Relaxed surfaces of Zr3SnN2 (P63/mmc)

Miller indices refer to the conventional cell with roughly a = 3.2 Å, c = 20.3 Å. A slab's termination, or an adsorbate's site, needn't be the most stable one. Unless it was free, the lattice is the bulk crystal's, which may come from another functional.

A (10-10) slab (16 N, 8 Sn and 24 Zr atoms), relaxed in r2SCAN with the first 24 atoms held:
48
Lattice="3.2448 0 0 0 20.3111 0 0 0 29.0504" pbc="T T F"
N 1.622 1.291 12.183
N 1.622 8.865 12.183
Zr 1.622 12.804 12.183
Zr 1.622 17.662 12.183
Zr 0 0 13.12
Sn 0 5.078 13.12
Zr 0 10.156 13.12
Sn 0 15.233 13.12
Zr 1.622 2.649 14.057
Zr 1.622 7.507 14.057
N 1.622 11.446 14.057
N 1.622 19.02 14.057
N 0 1.291 14.994
N 0 8.865 14.994
Zr 0 12.804 14.994
Zr 0 17.662 14.994
Zr 1.622 0 15.93
Sn 1.622 5.078 15.93
Zr 1.622 10.156 15.93
Sn 1.622 15.233 15.93
Zr 0 2.649 16.867
Zr 0 7.507 16.867
N 0 11.446 16.867
N 0 19.02 16.867
Sn 0 5.078 7.489
Zr 1.622 2.61 8.618
Zr 1.622 7.546 8.618
N 0 1.267 9.342
N 0 8.888 9.342
Sn 1.622 5.078 10.297
Zr 1.622 0.069 10.399
Zr 1.622 10.087 10.399
N 0 11.491 11.229
N 0 18.975 11.229
Zr 0 2.658 11.275
Zr 0 7.498 11.275
N 1.622 1.336 17.821
N 1.622 8.82 17.821
Zr 1.622 12.814 17.775
Zr 1.622 17.653 17.775
Zr 0 10.224 18.651
Zr 0 20.242 18.651
Sn 0 15.233 18.754
N 1.622 11.423 19.709
N 1.622 19.044 19.709
Zr 0 12.766 20.433
Zr 0 17.701 20.433
Sn 1.622 15.233 21.561

A (10-12) slab (16 N, 8 Sn and 24 Zr atoms), relaxed in r2SCAN:
48
Lattice="3.2448 0 0 0 21.0743 0 0 0 28.1486" pbc="T T F"
Zr 1.622 6.923 7.738
Sn 1.622 4.074 8.206
N 0 7.952 8.741
Zr 0 1.529 9.169
N 1.622 0.071 9.492
Zr 1.622 8.809 10.078
Zr 0 6.11 10.242
Zr 0 19.715 10.181
N 1.622 18.138 10.573
Sn 1.622 14.003 11
Zr 0 16.669 11.106
N 0 9.966 11.211
Sn 0 3.426 11.421
N 1.622 7.184 11.508
Zr 1.622 0.869 11.745
N 0 20.361 12.23
Zr 1.622 11.013 12.288
Zr 0 8.222 12.761
Zr 1.622 18.866 12.795
Zr 1.622 5.47 13.002
N 0 17.324 13.189
Sn 0 13.187 13.834
Zr 1.622 15.765 13.761
N 1.622 9.373 13.851
Sn 1.622 2.641 14.314
N 0 6.455 14.297
Zr 0 0.064 14.388
N 1.622 19.579 14.959
Zr 0 10.359 15.147
Zr 1.622 7.606 15.387
Zr 0 18.037 15.354
Zr 0 4.815 15.861
N 1.622 16.542 15.918
Zr 0 14.959 16.403
N 0 8.645 16.641
Sn 1.622 12.403 16.727
N 1.622 5.863 16.937
Zr 1.622 20.233 17.042
Sn 0 1.825 17.149
N 0 18.765 17.576
Zr 1.622 9.719 17.907
Zr 1.622 17.188 17.968
Zr 0 7.019 18.07
N 0 15.757 18.657
Zr 1.622 14.299 18.98
N 1.622 7.877 19.408
Sn 0 11.754 19.942
Zr 0 8.906 20.41

A (10-11) slab (16 N, 8 Sn and 24 Zr atoms), relaxed in r2SCAN with the first 24 atoms held:
48
Lattice="3.2448 0 0 1.6224 20.5045 0 0 0 29.0488" pbc="T T F"
N 3.245 10.825 12.084
Zr 1.622 19.734 12.371
N 1.622 8.139 12.658
Sn 3.245 4.26 13.067
N 3.245 18.327 13.122
Zr 1.622 12.041 13.198
Zr 1.622 1.725 13.662
Zr 3.245 9.289 13.763
Zr 1.622 16.854 13.864
Zr 1.622 6.538 14.328
N 3.245 0.252 14.404
Sn 3.245 14.319 14.459
N 1.622 10.44 14.868
Zr 3.245 19.349 15.155
N 3.245 7.754 15.442
Sn 1.622 3.875 15.851
N 1.622 17.942 15.906
Zr 3.245 11.656 15.982
Zr 3.245 1.34 16.446
Zr 1.622 8.904 16.547
Zr 3.245 16.469 16.648
Zr 3.245 6.152 17.111
Sn 1.622 13.934 17.242
N 3.245 20.371 17.187
Sn 3.245 5.055 7.484
Zr 1.621 2.456 8.261
N 3.244 1.034 8.785
Zr 1.623 7.333 8.948
Zr 3.245 20.209 9.666
N 3.245 8.559 9.846
Sn 1.622 4.656 10.267
N 1.622 18.717 10.313
Zr 3.245 2.133 10.904
Zr 1.622 9.608 11.058
Zr 3.245 17.342 11.103
Sn 1.622 14.718 11.43
N 1.622 0.634 11.6
Zr 3.245 6.911 11.569
N 3.245 10.064 17.642
Zr 1.623 18.891 17.848
N 1.622 7.303 18.218
Zr 1.622 11.322 18.741
N 3.245 17.575 18.749
Zr 3.245 8.598 19.226
Zr 1.623 16.142 19.255
N 1.622 9.642 20.425
Sn 3.246 13.632 20.442
Zr 3.245 10.826 21.289

A (20-21) slab (32 N, 16 Sn and 48 Zr atoms), relaxed in r2SCAN with the first 54 atoms held:
96
Lattice="3.2448 0 0 1.6224 40.7192 0 0 0 30.0173" pbc="T T F"
N 1.622 0.964 11.911
Zr 1.622 30.2 12.055
N 3.245 18.716 12.2
N 1.622 8.52 12.434
Sn 1.622 35.266 12.406
Zr 3.245 22.646 12.472
Zr 1.622 12.45 12.705
Zr 3.245 27.493 12.807
Zr 1.622 40.331 12.756
Zr 1.622 17.297 13.041
Sn 3.245 4.678 13.107
N 3.245 31.423 13.079
N 1.622 21.227 13.313
Zr 3.245 9.743 13.457
N 3.245 38.979 13.602
Sn 3.245 14.809 13.808
N 1.622 28.783 13.835
Zr 1.622 2.19 13.874
Zr 1.622 32.713 14.107
Zr 1.622 7.037 14.209
Zr 3.245 19.875 14.158
Zr 1.622 37.56 14.442
N 1.622 10.967 14.481
Sn 3.245 24.94 14.508
N 3.245 0.771 14.714
Zr 3.245 30.006 14.859
N 1.622 18.522 15.003
N 3.245 8.326 15.237
Sn 3.245 35.072 15.209
Zr 1.622 22.452 15.275
Zr 3.245 12.256 15.509
Zr 1.622 27.299 15.611
Zr 3.245 40.137 15.56
Zr 3.245 17.103 15.844
Sn 1.622 4.484 15.91
N 1.622 31.229 15.882
N 3.245 21.033 16.116
Zr 1.622 9.55 16.261
N 1.622 38.785 16.405
Sn 1.622 14.615 16.611
N 3.245 28.589 16.639
Zr 3.245 1.996 16.677
Zr 3.245 32.519 16.911
Zr 3.245 6.843 17.012
Zr 1.622 19.681 16.961
Zr 3.245 37.366 17.246
N 3.245 10.773 17.284
Sn 1.622 24.747 17.312
N 1.622 0.577 17.518
Zr 1.622 29.812 17.662
N 3.245 18.329 17.807
N 1.622 8.133 18.04
Sn 1.622 34.878 18.013
Zr 3.245 22.259 18.079
Sn 3.245 5.079 7.488
Zr 1.622 2.538 8.443
Zr 1.623 7.458 8.782
Sn 3.245 25.338 8.88
N 3.245 1.152 9.067
N 3.245 8.747 9.599
Zr 1.623 22.79 9.825
Zr 3.245 40.609 10.04
Zr 1.622 27.737 10.168
Sn 1.622 4.88 10.288
N 3.245 21.396 10.455
Zr 1.622 9.865 10.738
N 1.622 39.152 10.782
N 3.245 29.046 10.956
Zr 3.245 2.403 11.097
Zr 3.245 7.222 11.431
Zr 1.622 20.145 11.442
N 3.245 11.207 11.665
Sn 1.622 25.141 11.677
Zr 3.245 37.846 11.681
Zr 1.623 12.082 18.285
Zr 1.622 39.864 18.278
Zr 3.245 27.193 18.372
Zr 1.622 16.904 18.62
N 3.245 31.06 18.676
N 1.622 20.884 18.938
Zr 3.245 9.45 18.984
N 3.245 38.612 19.266
Sn 3.245 14.427 19.43
N 1.622 28.362 19.433
Zr 3.245 19.427 19.671
Zr 1.623 32.391 19.692
Zr 1.622 37.218 19.87
N 1.622 10.564 20.121
Zr 3.245 29.721 20.364
N 1.622 18.161 20.645
Zr 3.245 11.858 20.938
Sn 3.244 34.811 21.234
Zr 3.245 16.772 21.276
N 1.623 30.832 21.491
Sn 1.622 14.237 22.234
Zr 3.245 32.074 22.27

A (20-23) slab (32 N, 16 Sn and 48 Zr atoms), relaxed in r2SCAN with the first 51 atoms held:
96
Lattice="3.2448 0 0 1.6224 41.4877 0 0 0 29.4101" pbc="T T F"
Zr 3.245 16.913 11.891
Zr 1.622 40.346 11.971
Zr 1.622 22.29 12.051
Sn 1.622 14.344 12.315
Zr 1.622 32.615 12.28
N 3.245 10.446 12.463
N 3.245 38.891 12.626
N 3.245 20.771 12.692
Zr 3.245 29.831 12.659
N 1.622 7.728 12.855
Sn 3.245 3.83 13.003
Zr 1.622 27.047 13.038
Zr 1.622 19.316 13.347
Zr 1.622 37.372 13.267
Zr 1.622 1.261 13.426
Zr 1.622 11.585 13.656
Sn 3.245 34.803 13.691
N 1.622 30.904 13.838
Zr 3.245 8.802 14.035
N 3.245 17.862 14.002
N 1.622 41.229 14.068
N 3.245 28.186 14.231
Zr 1.622 6.018 14.414
Sn 1.622 24.288 14.379
Zr 1.622 16.342 14.643
Zr 3.245 39.775 14.723
Zr 3.245 21.719 14.802
Zr 3.245 32.044 15.031
Sn 3.245 13.773 15.066
N 1.622 9.875 15.214
N 1.622 20.199 15.443
Zr 1.622 29.26 15.41
N 1.622 38.32 15.377
N 3.245 7.157 15.607
Sn 1.622 3.259 15.754
Zr 3.245 26.476 15.789
Zr 3.245 36.801 16.019
Zr 3.245 18.745 16.098
Zr 3.245 0.69 16.178
Zr 3.245 11.014 16.407
Sn 1.622 34.232 16.442
N 3.245 30.333 16.59
Zr 1.622 8.231 16.786
N 1.622 17.291 16.753
N 3.245 40.658 16.819
N 1.622 27.615 16.982
Sn 3.245 23.717 17.13
Zr 3.245 5.447 17.165
Zr 3.245 15.771 17.394
Zr 1.622 39.204 17.474
Zr 1.622 21.148 17.554
Sn 3.246 4.997 7.485
Zr 1.622 28.256 7.792
Zr 1.623 2.354 8.086
Sn 1.622 25.379 8.414
N 3.245 0.898 8.514
N 3.245 29.386 8.731
Zr 1.623 7.171 9.098
Zr 3.245 41.001 9.304
Zr 3.245 22.758 9.455
N 1.623 39.469 9.85
N 1.622 21.305 9.881
Zr 1.622 30.34 10.003
N 3.245 8.335 10.077
Sn 1.623 4.413 10.236
Zr 3.245 27.594 10.292
Zr 3.245 38.041 10.546
Zr 3.245 1.853 10.702
Zr 3.245 19.925 10.691
Sn 1.623 35.4 10.692
N 3.245 31.503 11.14
N 1.622 18.372 11.221
N 1.623 0.311 11.296
Zr 1.622 9.298 11.357
Sn 3.245 24.889 11.509
N 1.622 28.758 11.481
Zr 3.245 6.575 11.686
Zr 1.622 31.533 17.764
Sn 1.622 13.175 17.939
N 3.245 9.308 17.959
Zr 3.245 28.777 18.077
N 3.245 19.69 18.224
N 3.245 37.799 18.226
N 1.623 6.512 18.345
Zr 1.622 36.325 18.603
Zr 1.622 18.137 18.754
Zr 1.623 10.468 19.153
N 1.622 29.75 19.34
Zr 3.245 7.731 19.442
N 3.244 16.757 19.565
Sn 3.245 33.733 19.604
Zr 1.622 15.306 19.991
Zr 3.245 30.878 20.275
N 1.622 8.68 20.718
Sn 3.244 12.686 21.029
Zr 3.245 9.81 21.655

A (10-10) slab (12 N, 6 Sn and 18 Zr atoms), relaxed in RPBE with the first 20 atoms held:
36
Lattice="3.2738 0 0 0 20.4627 0 0 0 26.3408" pbc="T T F"
Zr 0 2.655 11.28
Zr 0 7.577 11.28
N 0 11.542 11.28
N 0 19.152 11.28
N 1.637 1.311 12.225
N 1.637 8.92 12.225
Zr 1.637 12.886 12.225
Zr 1.637 17.808 12.225
Zr 0 0 13.17
Sn 0 5.116 13.17
Zr 0 10.231 13.17
Sn 0 15.347 13.17
Zr 1.637 2.655 14.115
Zr 1.637 7.577 14.115
N 1.637 11.542 14.115
N 1.637 19.152 14.115
N 0 1.311 15.061
N 0 8.92 15.061
Zr 0 12.886 15.061
Zr 0 17.808 15.061
Sn 0 5.116 7.406
Zr 1.637 2.61 8.59
Zr 1.637 7.622 8.59
N 0 1.27 9.327
N 0 8.961 9.327
Sn 1.637 5.116 10.251
Zr 1.637 0.094 10.431
Zr 1.637 10.138 10.431
Zr 1.637 10.325 15.91
Zr 1.637 20.369 15.91
Sn 1.637 15.347 16.089
N 0 11.501 17.014
N 0 19.193 17.014
Zr 1.637 12.841 17.751
Zr 1.637 17.853 17.751
Sn 0 15.347 18.935

A (10-10) slab with N added as an adsorbate (25 N, 12 Sn and 36 Zr atoms), relaxed in RPBE with the first 56 atoms held:
73
Lattice="6.5476 0 0 0 20.4627 0 0 0 26.3408" pbc="T T F"
Sn 0 5.116 6.156
Sn 3.274 5.116 6.156
Zr 1.637 2.61 7.34
Zr 4.911 2.61 7.34
Zr 1.637 7.622 7.34
Zr 4.911 7.622 7.34
N 0 1.27 8.077
N 3.274 1.27 8.077
N 0 8.961 8.077
N 3.274 8.961 8.077
Sn 1.637 5.116 9.001
Sn 4.911 5.116 9.001
Zr 1.637 0.094 9.181
Zr 4.911 0.094 9.181
Zr 1.637 10.138 9.181
Zr 4.911 10.138 9.181
Zr 0 2.655 10.03
Zr 3.274 2.655 10.03
Zr 0 7.577 10.03
Zr 3.274 7.577 10.03
N 0 11.542 10.03
N 3.274 11.542 10.03
N 0 19.152 10.03
N 3.274 19.152 10.03
N 1.637 1.311 10.975
N 4.911 1.311 10.975
N 1.637 8.92 10.975
N 4.911 8.92 10.975
Zr 1.637 12.886 10.975
Zr 4.911 12.886 10.975
Zr 1.637 17.808 10.975
Zr 4.911 17.808 10.975
Zr 0 0 11.92
Zr 3.274 0 11.92
Sn 0 5.116 11.92
Sn 3.274 5.116 11.92
Zr 0 10.231 11.92
Zr 3.274 10.231 11.92
Sn 0 15.347 11.92
Sn 3.274 15.347 11.92
Zr 1.637 2.655 12.865
Zr 4.911 2.655 12.865
Zr 1.637 7.577 12.865
Zr 4.911 7.577 12.865
N 1.637 11.542 12.865
N 4.911 11.542 12.865
N 1.637 19.152 12.865
N 4.911 19.152 12.865
N 0 1.311 13.811
N 3.274 1.311 13.811
N 0 8.92 13.811
N 3.274 8.92 13.811
Zr 0 12.886 13.811
Zr 3.274 12.886 13.811
Zr 0 17.808 13.811
Zr 3.274 17.808 13.811
Zr 1.642 10.313 14.641
Zr 4.905 10.313 14.641
Zr 1.633 20.369 14.66
Zr 4.915 20.369 14.66
Sn 1.634 15.333 14.879
Sn 4.913 15.333 14.879
N 0 11.472 15.688
N 3.274 11.478 15.758
N 0 19.203 15.761
N 3.274 19.203 15.762
Zr 1.651 17.865 16.502
Zr 4.896 17.865 16.502
Zr 1.545 12.839 16.575
Zr 5.002 12.839 16.575
Sn 3.274 15.442 17.726
N 0 13.397 17.879
Sn 0 15.54 17.935
